Relaxed structures from a DFT study of these cases:
- W in place of one Si atom in the top plane of the Si-terminated MnP-type RhSi(011) surface; axes b < a < c
- W in place of one Si atom 1.4 Å below the Si-terminated MnP-type RhSi(011) surface; axes b < a < c
- W in place of one Si atom 2.6 Å below the Si-terminated MnP-type RhSi(011) surface; axes b < a < c
- W in place of one Si atom 4.2 Å below the Si-terminated MnP-type RhSi(011) surface; axes b < a < c

They can include metastable forms, forms that only their symmetry keeps from distorting, and reference structures, such as a clean host or a free molecule. Many lattices were held, and may come from another functional. Learned potentials proposed many of the starting structures, and made any amorphous part.

A slab (32 Rh, 31 Si and 1 W atoms), relaxed in rev-vdW-DF2 with the first 20 atoms held:
64
Lattice="9.0261 0 0 -2.1576 8.7645 0 0 0 23.6" pbc="T T F"
Si 0.008 1.305 5.5
Si 6.682 4.062 5.5
Si 3.442 5.688 5.5
Si 1.09 8.444 5.5
Rh -0.078 3.615 6.226
Rh 4.418 3.594 6.226
Rh -1.174 7.976 6.226
Rh 3.356 7.998 6.226
Rh 2.271 1.739 6.491
Rh 6.801 1.761 6.491
Rh 1.209 6.143 6.491
Rh 5.705 6.121 6.491
Si 4.537 1.292 7.217
Si 2.185 4.05 7.217
Si -1.054 5.675 7.217
Si 5.619 8.432 7.217
Si 1.077 0.468 8.293
Si 7.751 3.225 8.293
Si 4.511 4.85 8.293
Si 2.159 7.607 8.293
Rh 5.503 2.734 9.056
Rh 1.018 2.768 9.054
Rh -0.094 7.118 9.051
Rh 4.455 7.15 9.052
Rh 3.35 0.874 9.277
Rh 7.896 0.922 9.282
Rh 2.302 5.304 9.281
Rh 6.785 5.26 9.283
Si 5.635 0.443 9.995
Si 3.27 3.192 9.994
Si 0.04 4.827 10.006
Si 6.704 7.575 10.011
Si -0.193 2.366 11.105
Si 5.602 4.006 11.104
Si 3.244 6.751 11.102
Si 0.002 8.372 11.11
Rh 2.08 1.921 11.818
Rh 6.563 1.903 11.833
Rh 0.972 6.283 11.834
Rh 5.513 6.314 11.832
Rh 4.42 0.035 12.02
Rh 7.852 4.422 12.038
Rh 3.365 4.461 12.036
Rh 8.961 0.069 12.06
Si 4.334 2.346 12.76
Si 1.117 3.982 12.776
Si -1.255 6.728 12.818
Si 4.531 8.374 12.801
Si 0.946 1.434 13.947
Si 6.767 3.125 13.981
Si 4.391 5.808 13.953
Si 1.222 7.483 13.969
Rh 7.694 0.948 14.6
Rh 3.275 1.092 14.579
Rh 2.147 5.214 14.635
Rh 6.726 5.429 14.618
Rh -0.01 3.53 14.793
Rh 4.452 3.553 14.803
Rh -1.041 7.933 14.847
Rh 3.409 7.897 14.822
Si 5.696 7.447 15.342
Si 5.496 1.462 15.397
Si -0.067 5.839 15.394
W 2.192 2.975 15.77

A slab (32 Rh, 31 Si and 1 W atoms), relaxed in rev-vdW-DF2 with the first 20 atoms held:
64
Lattice="9.0261 0 0 -2.1576 8.7645 0 0 0 23.6" pbc="T T F"
Si 0.008 1.305 5.5
Si 6.682 4.062 5.5
Si 3.442 5.688 5.5
Si 1.09 8.444 5.5
Rh -0.078 3.615 6.226
Rh 4.418 3.594 6.226
Rh -1.174 7.976 6.226
Rh 3.356 7.998 6.226
Rh 2.271 1.739 6.491
Rh 6.801 1.761 6.491
Rh 1.209 6.143 6.491
Rh 5.705 6.121 6.491
Si 4.537 1.292 7.217
Si 2.185 4.05 7.217
Si -1.054 5.675 7.217
Si 5.619 8.432 7.217
Si 1.077 0.468 8.293
Si 7.751 3.225 8.293
Si 4.511 4.85 8.293
Si 2.159 7.607 8.293
Rh 1.002 2.784 9.017
Rh -0.095 7.113 9.036
Rh 5.511 2.724 9.057
Rh 4.435 7.15 9.071
Rh 3.354 0.871 9.265
Rh 7.885 0.909 9.276
Rh 6.782 5.248 9.277
Rh 2.296 5.309 9.28
Si 3.307 3.211 9.954
Si 0.036 4.835 10.029
Si 6.704 7.546 9.983
Si 5.61 0.437 10.054
Si -0.216 2.366 11.082
Si 5.635 3.945 11.138
Si 3.271 6.723 11.141
Si 0.042 8.317 11.105
Rh 2.064 1.933 11.652
Rh 5.543 6.274 11.85
Rh 6.59 1.853 11.876
Rh 1.019 6.26 11.898
Rh 8.974 0.052 12.01
Rh 3.405 4.398 12.042
Rh 4.408 0.038 12.146
Rh 7.89 4.402 12.079
Si 1.155 3.973 12.81
Si 4.562 8.297 12.845
Si 4.324 2.31 12.934
Si -1.22 6.721 12.895
W 1.317 1.283 13.904
Si 6.958 2.977 14.009
Si 4.555 5.595 14.004
Si 1.391 7.371 14.068
Rh 7.954 0.748 14.622
Rh 2.295 5.148 14.69
Rh 6.928 5.266 14.716
Rh 0.218 3.275 14.857
Rh 3.618 7.742 14.929
Rh 3.484 0.872 14.979
Rh 4.74 3.369 15.011
Rh -0.878 7.772 15.03
Si 0.114 5.654 15.422
Si 5.854 7.242 15.417
Si 5.804 1.29 15.476
Si 2.486 2.96 15.645

A slab (32 Rh, 31 Si and 1 W atoms), relaxed in rev-vdW-DF2 with the first 20 atoms held:
64
Lattice="9.0261 0 0 -2.1576 8.7645 0 0 0 23.6" pbc="T T F"
Si 0.008 1.305 5.5
Si 6.682 4.062 5.5
Si 3.442 5.688 5.5
Si 1.09 8.444 5.5
Rh -0.078 3.615 6.226
Rh 4.418 3.594 6.226
Rh -1.174 7.976 6.226
Rh 3.356 7.998 6.226
Rh 2.271 1.739 6.491
Rh 6.801 1.761 6.491
Rh 1.209 6.143 6.491
Rh 5.705 6.121 6.491
Si 4.537 1.292 7.217
Si 2.185 4.05 7.217
Si -1.054 5.675 7.217
Si 5.619 8.432 7.217
Si 1.077 0.468 8.293
Si 7.751 3.225 8.293
Si 4.511 4.85 8.293
Si 2.159 7.607 8.293
Rh 5.511 2.724 9.049
Rh 1.003 2.769 9.04
Rh -0.091 7.112 9.051
Rh 4.449 7.158 9.063
Rh 3.35 0.875 9.272
Rh 7.891 0.919 9.311
Rh 2.303 5.31 9.264
Rh 6.783 5.259 9.282
Si 5.619 0.441 10.027
Si 3.276 3.179 9.956
Si 0.046 4.823 10.023
Si 6.713 7.569 10.019
Si -0.175 2.35 11.119
Si 5.652 3.993 11.084
Si 3.278 6.771 11.118
Si 0.037 8.34 11.112
Rh 2.119 1.917 11.785
Rh 1.022 6.262 11.844
Rh 6.537 1.898 11.93
Rh 5.541 6.279 11.864
Rh 3.368 4.443 11.968
Rh 4.436 0.056 12.118
Rh 8.994 0.057 12.056
Rh 7.91 4.388 12.076
Si -1.201 6.699 12.843
Si 1.142 3.942 12.857
Si 4.59 8.311 12.884
W 4.354 2.454 13.046
Si 1.169 1.282 13.989
Si 4.549 5.614 14.027
Si 1.399 7.352 14.027
Si 6.989 2.98 14.097
Rh 7.911 0.783 14.679
Rh 2.319 5.14 14.668
Rh 6.892 5.288 14.696
Rh 3.485 0.882 14.869
Rh 0.179 3.368 14.927
Rh 3.61 7.734 14.942
Rh -0.876 7.791 14.9
Rh 4.736 3.406 15.199
Si 0.105 5.692 15.383
Si 5.88 7.289 15.395
Si 5.766 1.26 15.532
Si 2.405 2.902 15.518

A slab (32 Rh, 31 Si and 1 W atoms), relaxed in rev-vdW-DF2 with the first 20 atoms held:
64
Lattice="9.0261 0 0 -2.1576 8.7645 0 0 0 23.6" pbc="T T F"
Si 0.008 1.305 5.5
Si 6.682 4.062 5.5
Si 3.442 5.688 5.5
Si 1.09 8.444 5.5
Rh -0.078 3.615 6.226
Rh 4.418 3.594 6.226
Rh -1.174 7.976 6.226
Rh 3.356 7.998 6.226
Rh 2.271 1.739 6.491
Rh 6.801 1.761 6.491
Rh 1.209 6.143 6.491
Rh 5.705 6.121 6.491
Si 4.537 1.292 7.217
Si 2.185 4.05 7.217
Si -1.054 5.675 7.217
Si 5.619 8.432 7.217
Si 1.077 0.468 8.293
Si 7.751 3.225 8.293
Si 4.511 4.85 8.293
Si 2.159 7.607 8.293
Rh 5.463 2.767 8.922
Rh 0.998 2.761 9.05
Rh 4.459 7.149 9.041
Rh -0.095 7.116 9.051
Rh 3.38 0.86 9.29
Rh 7.869 0.942 9.302
Rh 2.296 5.293 9.28
Rh 6.77 5.263 9.255
Si 5.661 0.422 10.113
Si 3.231 3.163 10.056
Si 0.023 4.802 10.139
Si 6.735 7.59 10.088
W 5.875 3.65 11.129
Si 0.054 2.168 11.184
Si 3.478 6.587 11.154
Si 0.239 8.179 11.182
Rh 5.772 6.083 11.947
Rh 2.315 1.726 11.978
Rh 1.241 6.069 11.997
Rh 3.69 4.221 12.146
Rh 6.882 1.674 12.153
Rh -1.972 8.612 12.223
Rh 2.529 8.614 12.207
Rh -0.899 4.209 12.311
Si 1.388 3.756 12.94
Si 4.555 2.126 13.037
Si -0.983 6.559 12.978
Si 4.788 8.099 12.976
Si 1.247 1.157 14.131
Si 4.715 5.55 14.134
Si 1.513 7.273 14.13
Si 7.101 2.892 14.243
Rh 2.439 5.068 14.695
Rh 8.012 0.686 14.795
Rh 3.596 0.802 14.81
Rh 7.033 5.201 14.813
Rh 0.312 3.273 15
Rh 3.74 7.631 15.014
Rh -0.742 7.688 15.034
Rh 4.837 3.31 15.063
Si 2.564 2.821 15.511
Si 0.258 5.592 15.504
Si 6.011 7.199 15.547
Si 5.818 1.19 15.55
